Relaxed structures: Fm-3m CrN(100) on I-42d AgGaS2(101)

2 cells of CrN(100) on 1 of AgGaS2(101), with [011] along [010]; the film is strained by +2.3% and −4.0% in the plane and +0.9% along its normal. The learned potential PET-MAD placed the film on the substrate, for up to three pairs of terminations. DFT then relaxed up to 6 Å on each side of the interface, with the rest of the substrate held and the rest of the film rigid, and the same atoms of each slab alone.

The interface (10 Ag, 44 Cr, 10 Ga, 44 N and 20 S atoms), relaxed in r2SCAN+rVV10:
128
Lattice="5.7346 0 0 2.8673 5.9002 0 0 0 60.48" pbc="T T F"
S 4.384 3.413 6.697
S 1.589 1.16 7.493
Ga 5.394 5.062 7.708
Ga 2.873 2.864 8.263
S 7.289 4.713 8.823
Ag 5.861 0.816 9.532
S 4.058 2.475 10.202
Ag 5.728 4.291 10.796
S 1.434 0.329 11.65
Ga 2.867 2.046 12.087
S 7.386 3.87 12.713
Ga 2.867 5.693 13.34
S 4.301 1.511 13.776
Ag 5.735 3.44 14.593
S 4.084 5.263 15.219
Ag 2.867 1.186 15.846
S 7.168 3.115 16.662
Ga 2.867 4.833 17.099
S 4.518 0.756 17.725
Ga 5.735 2.58 18.352
S 4.301 4.298 18.788
Ag 2.867 0.326 19.605
S 1.216 2.15 20.231
Ag 2.867 3.973 20.857
S 4.301 0.002 21.674
Ga 5.735 1.72 22.11
S 4.518 3.543 22.737
Ga 5.735 5.367 23.363
S 1.434 1.184 23.8
Ag 2.867 3.113 24.616
S 6.951 4.937 25.243
Ag 5.733 0.859 25.882
S 4.288 2.786 26.705
Ga 5.745 4.476 27.125
S 1.685 0.423 27.726
Ga 2.896 2.245 28.442
S 7.211 4.009 28.823
Ag 5.692 0.279 29.43
S 3.891 1.629 30.327
Ag 5.723 3.375 30.615
Cr 3.808 1.778 32.808
N 5.283 3.296 32.831
N 2.392 0.325 32.902
N 5.28 0.325 32.882
Cr 0.978 1.764 32.943
N 2.398 3.282 32.897
Cr 3.831 4.751 32.927
Cr 6.722 4.765 32.916
Cr 2.41 0.427 34.932
Cr 5.272 0.433 34.931
N 0.97 1.927 34.91
N 3.844 1.914 34.903
Cr 2.413 3.371 34.921
Cr 5.273 3.371 34.928
N 3.843 4.87 34.907
N 6.708 4.873 34.907
N 2.407 0.54 37.022
N 5.275 0.54 37.019
Cr 3.839 2.021 36.996
Cr 6.71 2.013 37.018
N 2.406 3.49 37.021
N 5.276 3.491 36.996
Cr 3.84 4.965 37.013
Cr 6.71 4.965 37.01
Cr 2.407 0.645 39.075
Cr 5.274 0.645 39.075
N 3.841 2.12 39.075
N 6.708 2.12 39.075
Cr 2.407 3.595 39.075
Cr 5.274 3.595 39.075
N 3.841 5.07 39.075
N 6.708 5.07 39.075
N 2.407 0.752 41.166
N 5.274 0.752 41.166
Cr 3.841 2.227 41.166
Cr 6.708 2.227 41.166
N 2.407 3.702 41.166
N 5.274 3.702 41.166
Cr 3.841 5.177 41.166
Cr 6.708 5.177 41.166
Cr 2.407 0.859 43.257
Cr 5.274 0.859 43.257
N 3.841 2.334 43.257
N 6.708 2.334 43.257
Cr 2.407 3.809 43.257
Cr 5.274 3.809 43.257
N 3.841 5.284 43.257
N 6.708 5.284 43.257
N 2.407 0.966 45.348
N 5.274 0.966 45.348
Cr 3.841 2.441 45.348
Cr 6.708 2.441 45.348
N 2.407 3.916 45.348
N 5.274 3.916 45.348
Cr 3.841 5.391 45.348
Cr 6.708 5.391 45.348
Cr 2.407 1.073 47.439
Cr 5.274 1.073 47.439
N 3.841 2.548 47.439
N 6.708 2.548 47.439
Cr 2.407 4.023 47.439
Cr 5.274 4.023 47.439
N 3.841 5.498 47.439
N 6.708 5.498 47.439
N 2.407 1.179 49.529
N 5.274 1.179 49.529
Cr 3.841 2.654 49.529
Cr 6.708 2.654 49.529
N 2.407 4.129 49.529
N 5.274 4.129 49.529
Cr 3.841 5.604 49.529
Cr 6.708 5.604 49.529
Cr 2.407 1.286 51.62
Cr 5.274 1.286 51.62
N 3.841 2.761 51.62
N 6.708 2.761 51.62
Cr 2.407 4.236 51.62
Cr 5.274 4.236 51.62
N 3.841 5.711 51.62
N 6.708 5.711 51.62
N 2.407 1.393 53.711
N 5.274 1.393 53.711
Cr 3.841 2.868 53.711
Cr 6.708 2.868 53.711
N 2.407 4.343 53.711
N 5.274 4.343 53.711
Cr 3.841 5.818 53.711
Cr 6.708 5.818 53.711

The strained slab of Fm-3m CrN(100) alone (44 Cr and 44 N atoms), relaxed in r2SCAN+rVV10:
88
Lattice="5.7346 0 0 2.8673 5.9002 0 0 0 34.56" pbc="T T F"
N 2.403 0.318 6.895
N 5.271 0.318 6.895
N 2.403 3.268 6.895
N 5.271 3.268 6.895
Cr 0.97 1.769 6.952
Cr 3.837 1.769 6.952
Cr 3.837 4.719 6.952
Cr 6.704 4.719 6.952
N 0.97 1.917 8.93
N 3.837 1.917 8.93
N 3.837 4.867 8.93
N 6.704 4.867 8.93
Cr 2.403 0.412 8.953
Cr 5.271 0.412 8.953
Cr 2.403 3.362 8.953
Cr 5.271 3.362 8.953
N 2.403 0.531 11.037
N 5.271 0.531 11.037
Cr 3.837 2.003 11.037
Cr 6.704 2.003 11.037
N 2.403 3.481 11.037
N 5.271 3.481 11.037
Cr 3.837 4.953 11.037
Cr 6.704 4.953 11.037
Cr 2.403 0.636 13.098
Cr 5.271 0.636 13.098
N 3.837 2.111 13.098
N 6.704 2.111 13.098
Cr 2.403 3.586 13.098
Cr 5.271 3.586 13.098
N 3.837 5.061 13.098
N 6.704 5.061 13.098
N 2.403 0.743 15.189
N 5.271 0.743 15.189
Cr 3.837 2.218 15.189
Cr 6.704 2.218 15.189
N 2.403 3.693 15.189
N 5.271 3.693 15.189
Cr 3.837 5.168 15.189
Cr 6.704 5.168 15.189
Cr 2.403 0.85 17.28
Cr 5.271 0.85 17.28
N 3.837 2.325 17.28
N 6.704 2.325 17.28
Cr 2.403 3.8 17.28
Cr 5.271 3.8 17.28
N 3.837 5.275 17.28
N 6.704 5.275 17.28
N 2.403 0.956 19.371
N 5.271 0.956 19.371
Cr 3.837 2.431 19.371
Cr 6.704 2.431 19.371
N 2.403 3.906 19.371
N 5.271 3.906 19.371
Cr 3.837 5.381 19.371
Cr 6.704 5.381 19.371
Cr 2.403 1.063 21.462
Cr 5.271 1.063 21.462
N 3.837 2.538 21.462
N 6.704 2.538 21.462
Cr 2.403 4.013 21.462
Cr 5.271 4.013 21.462
N 3.837 5.488 21.462
N 6.704 5.488 21.462
N 2.403 1.17 23.552
N 5.271 1.17 23.552
Cr 3.837 2.645 23.552
Cr 6.704 2.645 23.552
N 2.403 4.12 23.552
N 5.271 4.12 23.552
Cr 3.837 5.595 23.552
Cr 6.704 5.595 23.552
Cr 2.403 1.277 25.643
Cr 5.271 1.277 25.643
N 3.837 2.752 25.643
N 6.704 2.752 25.643
Cr 2.403 4.227 25.643
Cr 5.271 4.227 25.643
N 3.837 5.702 25.643
N 6.704 5.702 25.643
N 2.403 1.384 27.734
N 5.271 1.384 27.734
Cr 3.837 2.859 27.734
Cr 6.704 2.859 27.734
N 2.403 4.334 27.734
N 5.271 4.334 27.734
Cr 3.837 5.809 27.734
Cr 6.704 5.809 27.734

The interface (10 Ag, 44 Cr, 10 Ga, 44 N and 20 S atoms), relaxed in r2SCAN+rVV10:
128
Lattice="5.7346 0 0 2.8673 5.9002 0 0 0 60.48" pbc="T T F"
S 6.604 5.686 6.892
Ag 2.686 4.28 7.352
Ag 5.454 1.109 8.136
S 4.417 3.369 8.666
Ga 5.815 5.209 8.93
S 1.679 1.091 9.657
Ga 2.863 2.936 10.31
S 7.161 4.65 10.727
Ag 5.754 0.664 11.531
S 4.084 2.476 12.174
Ag 5.735 4.3 12.8
S 1.434 0.329 13.617
Ga 2.867 2.046 14.053
S 7.386 3.87 14.68
Ga 2.867 5.693 15.306
S 4.301 1.511 15.743
Ag 5.735 3.44 16.559
S 4.084 5.263 17.186
Ag 2.867 1.186 17.812
S 7.168 3.115 18.629
Ga 2.867 4.833 19.065
S 4.518 0.756 19.692
Ga 5.735 2.58 20.318
S 4.301 4.298 20.755
Ag 2.867 0.326 21.571
S 1.216 2.15 22.198
Ag 2.867 3.973 22.824
S 4.301 0.002 23.64
Ga 5.735 1.72 24.077
S 4.518 3.543 24.703
Ga 5.735 5.367 25.33
S 1.468 1.211 25.773
Ag 2.962 3.145 26.723
S 6.914 4.926 27.193
Ag 5.945 0.625 27.872
S 4.467 2.556 28.7
Ga 5.703 4.42 29.069
S 1.668 0.3 29.967
S 7.544 4.122 30.302
Ga 2.947 2.155 30.365
N 3.164 2.069 32.338
Cr 1.662 0.533 32.583
Cr 7.391 3.622 32.607
Cr 4.582 0.563 32.716
N 5.981 2.068 32.663
Cr 4.58 3.566 32.718
N 5.973 5.019 32.749
N 3.13 5.028 32.758
N 1.703 0.722 34.671
N 4.546 0.729 34.686
Cr 3.118 2.167 34.721
Cr 6.007 2.176 34.689
N 7.432 3.649 34.717
N 4.548 3.66 34.694
Cr 3.124 5.122 34.728
Cr 5.991 5.119 34.736
Cr 1.683 0.818 36.785
Cr 4.558 0.813 36.803
N 3.122 2.295 36.75
N 5.986 2.29 36.805
Cr 4.556 3.762 36.801
Cr 7.419 3.774 36.777
N 3.123 5.245 36.821
N 5.985 5.244 36.822
N 1.684 0.922 38.862
N 4.551 0.922 38.862
Cr 3.118 2.397 38.862
Cr 5.985 2.397 38.862
N 4.551 3.873 38.862
N 7.419 3.873 38.862
Cr 3.118 5.348 38.862
Cr 5.985 5.348 38.862
Cr 1.684 1.029 40.953
Cr 4.551 1.029 40.953
N 3.118 2.504 40.953
N 5.985 2.504 40.953
Cr 4.551 3.979 40.953
Cr 7.419 3.979 40.953
N 3.118 5.454 40.953
N 5.985 5.454 40.953
N 1.684 1.136 43.043
N 4.551 1.136 43.043
Cr 3.118 2.611 43.043
Cr 5.985 2.611 43.043
N 4.551 4.086 43.043
N 7.419 4.086 43.043
Cr 3.118 5.561 43.043
Cr 5.985 5.561 43.043
Cr 1.684 1.243 45.134
Cr 4.551 1.243 45.134
N 3.118 2.718 45.134
N 5.985 2.718 45.134
Cr 4.551 4.193 45.134
Cr 7.419 4.193 45.134
N 3.118 5.668 45.134
N 5.985 5.668 45.134
N 1.684 1.35 47.225
N 4.551 1.35 47.225
Cr 3.118 2.825 47.225
Cr 5.985 2.825 47.225
N 4.551 4.3 47.225
N 7.419 4.3 47.225
Cr 3.118 5.775 47.225
Cr 5.985 5.775 47.225
Cr 1.684 1.457 49.316
Cr 4.551 1.457 49.316
N 3.118 2.932 49.316
N 5.985 2.932 49.316
Cr 4.551 4.407 49.316
Cr 7.419 4.407 49.316
N 3.118 5.882 49.316
N 5.985 5.882 49.316
Cr 0.25 0.088 51.406
Cr 3.118 0.088 51.406
N 1.684 1.563 51.406
N 4.551 1.563 51.406
Cr 3.118 3.038 51.406
Cr 5.985 3.038 51.406
N 4.551 4.513 51.406
N 7.419 4.513 51.406
N 0.25 0.195 53.497
N 3.118 0.195 53.497
Cr 1.684 1.67 53.497
Cr 4.551 1.67 53.497
N 3.118 3.145 53.497
N 5.985 3.145 53.497
Cr 4.551 4.62 53.497
Cr 7.419 4.62 53.497
